Relaxed crystal structures

LiReO2F4 (P-421m), relaxed in HSE06+D3:
{"group": "P-42_1m", "cell": {"a": 4.7, "c": 8.88}, "sites": [["Li", "2c", 0, 0.5, 0.0795], ["Re", "2c", 0, 0.5, 0.726], ["O", "4e", 0.1955, 0.6955, 0.6085], ["F", "4e", 0.1857, 0.6857, 0.9053], ["F", "4e", 0.2237, 0.7237, 0.2365]]}

NbOF3 (Imm2), relaxed in HSE06+D3:
{"group": "Imm2", "cell": {"a": 4.04, "b": 8.249, "c": 3.973}, "sites": [["Nb", "2a", 0, 0, 0.054], ["O", "2a", 0, 0, 0.4886], ["F", "2b", 0.5, 0, -0.0022], ["F", "4d", 0, 0.2222, 0.9663]]}

WO2F2 (Fmm2), relaxed in HSE06+D3:
{"group": "Fmm2", "cell": {"a": 5.437, "b": 8.633, "c": 5.474}, "sites": [["W", "4a", 0, 0, 0], ["O", "8d", 0.247, 0, 0.2022], ["F", "8c", 0, 0.2085, 0.9264]]}

LiTcO2F4 (P-421m), relaxed in HSE06+D3:
{"group": "P-42_1m", "cell": {"a": 4.681, "c": 8.828}, "sites": [["Li", "2c", 0, 0.5, 0.0781], ["Tc", "2c", 0, 0.5, 0.7256], ["O", "4e", 0.1939, 0.6939, 0.6098], ["F", "4e", 0.1859, 0.6859, 0.904], ["F", "4e", 0.2224, 0.7224, 0.2395]]}

SbOF3 (Cmc21), relaxed in HSE06+D3:
{"group": "Cmc2_1", "cell": {"a": 9.121, "b": 5.376, "c": 5.431}, "sites": [["Sb", "4a", 0, 0.2234, 0], ["O", "4a", 0, 0.9305, 0.1887], ["F", "4a", 0, 0.4477, 0.3047], ["F", "8b", 0.1994, 0.285, 0.0116]]}

Sn2Sb2O3F12 (R-3c), relaxed in HSE06+D3:
{"group": "R-3c", "cell": {"a": 5.055, "c": 67.394}, "sites": [["Sn", "12c", 0, 0, 0.3055], ["Sb", "12c", 0, 0, 0.4022], ["O", "18e", 0.3576, 0, 0.25], ["F", "36f", 0.0599, 0.7221, 0.2826], ["F", "36f", 0.3515, 0.0096, 0.3152]]}

BiSb3O4F12 (P1), relaxed in HSE06+D3:
{"group": "P1", "cell": {"a": 5.193, "b": 9.788, "c": 5.506, "alpha": 90.95, "beta": 90.09, "gamma": 89.83}, "sites": [["Bi", "1a", 0.0258, 0.2479, 0], ["Sb", "1a", 0.9516, 0.7535, 0.5139], ["Sb", "1a", 0.5052, 0.7531, 0.0139], ["Sb", "1a", 0.4723, 0.2503, 0.4995], ["O", "1a", 0.1681, 0.2034, 0.3235], ["O", "1a", 0.7879, 0.793, 0.8127], ["O", "1a", 0.6687, 0.7941, 0.3123], ["O", "1a", 0.3354, 0.2008, 0.806], ["F", "1a", 0.0592, 0.4463, 0.0115], ["F", "1a", 0.9078, 0.5659, 0.5119], ["F", "1a", 0.5509, 0.5655, 0.0153], ["F", "1a", 0.3966, 0.4359, 0.5223], ["F", "1a", 0.1127, 0.9209, 0.4943], ["F", "1a", 0.8383, 0.0777, 0.9557], ["F", "1a", 0.6321, 0.0821, 0.4552], ["F", "1a", 0.3441, 0.9212, 0.9926], ["F", "1a", 0.7942, 0.3026, 0.6822], ["F", "1a", 0.6701, 0.303, 0.2047], ["F", "1a", 0.1835, 0.7073, 0.219], ["F", "1a", 0.2741, 0.7062, 0.7195]]}

Te5O12F6 (P-3), relaxed in r2SCAN+rVV10:
{"group": "P-3", "cell": {"a": 4.906, "c": 13.225}, "sites": [["Te", "1a", 0, 0, 0], ["Te", "2d", "1/3", "2/3", 0.1648], ["Te", "2d", "2/3", "1/3", 0.3273], ["O", "6g", 0.3079, 0.3337, 0.0822], ["O", "6g", 0.3557, -0.0013, 0.247], ["F", "6g", 0.9534, 0.6498, 0.4095]]}

Te5O12F6 (P-3), relaxed in HSE06+D3:
{"group": "P-3", "cell": {"a": 4.905, "c": 13.283}, "sites": [["Te", "1a", 0, 0, 0], ["Te", "2d", "1/3", "2/3", 0.1625], ["Te", "2d", "2/3", "1/3", 0.3233], ["O", "6g", 0.3021, 0.3336, 0.0812], ["O", "6g", 0.3617, -0.0012, 0.2438], ["F", "6g", 0.9493, 0.6486, 0.405]]}

Sb2Te5O16F8 (P-1), relaxed in HSE06+D3:
{"group": "P-1", "cell": {"a": 4.872, "b": 4.932, "c": 18.042, "alpha": 81.1, "beta": 97.64, "gamma": 119.61}, "sites": [["Te", "1a", 0, 0, 0], ["Te", "2i", 0.3649, 0.6102, 0.1213], ["Te", "2i", 0.7211, 0.2171, 0.2421], ["Sb", "2i", 0.1287, 0.9066, 0.3753], ["O", "2i", 0.3177, 0.304, 0.061], ["O", "2i", 0.6816, 0.9383, 0.0612], ["O", "2i", 0.0493, 0.6723, 0.0596], ["O", "2i", 0.4071, 0.9127, 0.182], ["O", "2i", 0.0476, 0.2883, 0.182], ["O", "2i", 0.6886, 0.5536, 0.1813], ["O", "2i", 0.4254, 0.1942, 0.3015], ["O", "2i", 0.793, 0.9216, 0.3053], ["F", "2i", 0.0518, 0.5487, 0.3013], ["F", "2i", 0.1587, 0.2012, 0.4318], ["F", "2i", 0.82, 0.5495, 0.4246], ["F", "2i", 0.4428, 0.8364, 0.4285]]}

Sb2Te5O16F8 (P-1), relaxed in r2SCAN+rVV10:
{"group": "P-1", "cell": {"a": 4.873, "b": 4.931, "c": 17.979, "alpha": 81.16, "beta": 97.66, "gamma": 119.59}, "sites": [["Te", "1a", 0, 0, 0], ["Te", "2i", 0.3658, 0.6105, 0.1229], ["Te", "2i", 0.7225, 0.2172, 0.2452], ["Sb", "2i", 0.1303, 0.9038, 0.3792], ["O", "2i", 0.3242, 0.3042, 0.0618], ["O", "2i", 0.6821, 0.9443, 0.062], ["O", "2i", 0.0439, 0.6666, 0.0603], ["O", "2i", 0.4022, 0.9131, 0.1844], ["O", "2i", 0.049, 0.2826, 0.1843], ["O", "2i", 0.6959, 0.5595, 0.1837], ["O", "2i", 0.4279, 0.2004, 0.3051], ["O", "2i", 0.7897, 0.9156, 0.3087], ["F", "2i", 0.0609, 0.5509, 0.3052], ["F", "2i", 0.1585, 0.2023, 0.4352], ["F", "2i", 0.8204, 0.5453, 0.4289], ["F", "2i", 0.4488, 0.8372, 0.4326]]}

Sb2Te5O16F8 (P1), relaxed in HSE06+D3:
{"group": "P1", "cell": {"a": 4.971, "b": 4.93, "c": 17.945, "alpha": 82.69, "beta": 97.99, "gamma": 120.3}, "sites": [["Sb", "1a", 0, 0, 0], ["Sb", "1a", 0.3476, 0.5504, 0.1444], ["Te", "1a", 0.7203, 0.1918, 0.2602], ["Te", "1a", 0.0968, 0.8271, 0.3796], ["Te", "1a", 0.6153, 0.3587, 0.8841], ["Te", "1a", 0.237, 0.724, 0.7633], ["Te", "1a", 0.8587, 0.0872, 0.6436], ["O", "1a", 0.2956, 0.2753, 0.0722], ["O", "1a", 0.398, 0.8881, 0.1967], ["O", "1a", 0.0124, 0.2269, 0.1977], ["O", "1a", 0.688, 0.518, 0.1992], ["O", "1a", 0.0453, 0.506, 0.3214], ["O", "1a", 0.4081, 0.1466, 0.3193], ["O", "1a", 0.7694, 0.8711, 0.3213], ["O", "1a", 0.6608, 0.6625, 0.9476], ["O", "1a", 0.3173, 0.0328, 0.945], ["O", "1a", 0.9343, 0.3227, 0.9466], ["O", "1a", 0.5616, 0.043, 0.823], ["O", "1a", 0.9259, 0.6771, 0.8232], ["O", "1a", 0.2909, 0.4071, 0.8249], ["O", "1a", 0.9149, 0.407, 0.7028], ["O", "1a", 0.5444, 0.7689, 0.7028], ["O", "1a", 0.183, 0.0409, 0.7023], ["F", "1a", 0.6676, 0.8903, 0.0732], ["F", "1a", 0.0516, 0.66, 0.0712], ["F", "1a", 0.1565, 0.1274, 0.4403], ["F", "1a", 0.807, 0.5298, 0.4412], ["F", "1a", 0.3992, 0.7796, 0.4407], ["F", "1a", 0.7983, 0.7871, 0.5826], ["F", "1a", 0.1499, 0.3839, 0.5821], ["F", "1a", 0.5596, 0.1404, 0.5825]]}

Sb2Te5O16F8 (P21/c), relaxed in HSE06+D3:
{"group": "P2_1/c", "cell": {"a": 29.156, "b": 4.924, "c": 5.22, "beta": 93.29}, "sites": [["Te", "2a", 0, 0, 0], ["Sb", "4e", 0.1238, 0.0273, 0.0834], ["Te", "4e", 0.2423, -0.003, 0.2028], ["Te", "4e", 0.414, 0, 0.7341], ["O", "4e", 0.017, 0.6871, 0.1996], ["O", "4e", 0.0607, 0.1303, 0.0443], ["O", "4e", 0.1392, 0.351, 0.2589], ["O", "4e", 0.1816, 0.8564, 0.1651], ["O", "4e", 0.2602, 0.6912, 0.4071], ["O", "4e", 0.2258, 0.1914, 0.4999], ["O", "4e", 0.431, 0.6919, 0.9388], ["O", "4e", 0.397, 0.1919, 0.0294], ["F", "4e", 0.1044, 0.8226, 0.3998], ["F", "4e", 0.3017, 0.1202, 0.242], ["F", "4e", 0.3544, 0.8798, 0.6957], ["F", "4e", 0.4737, 0.1202, 0.7725]]}
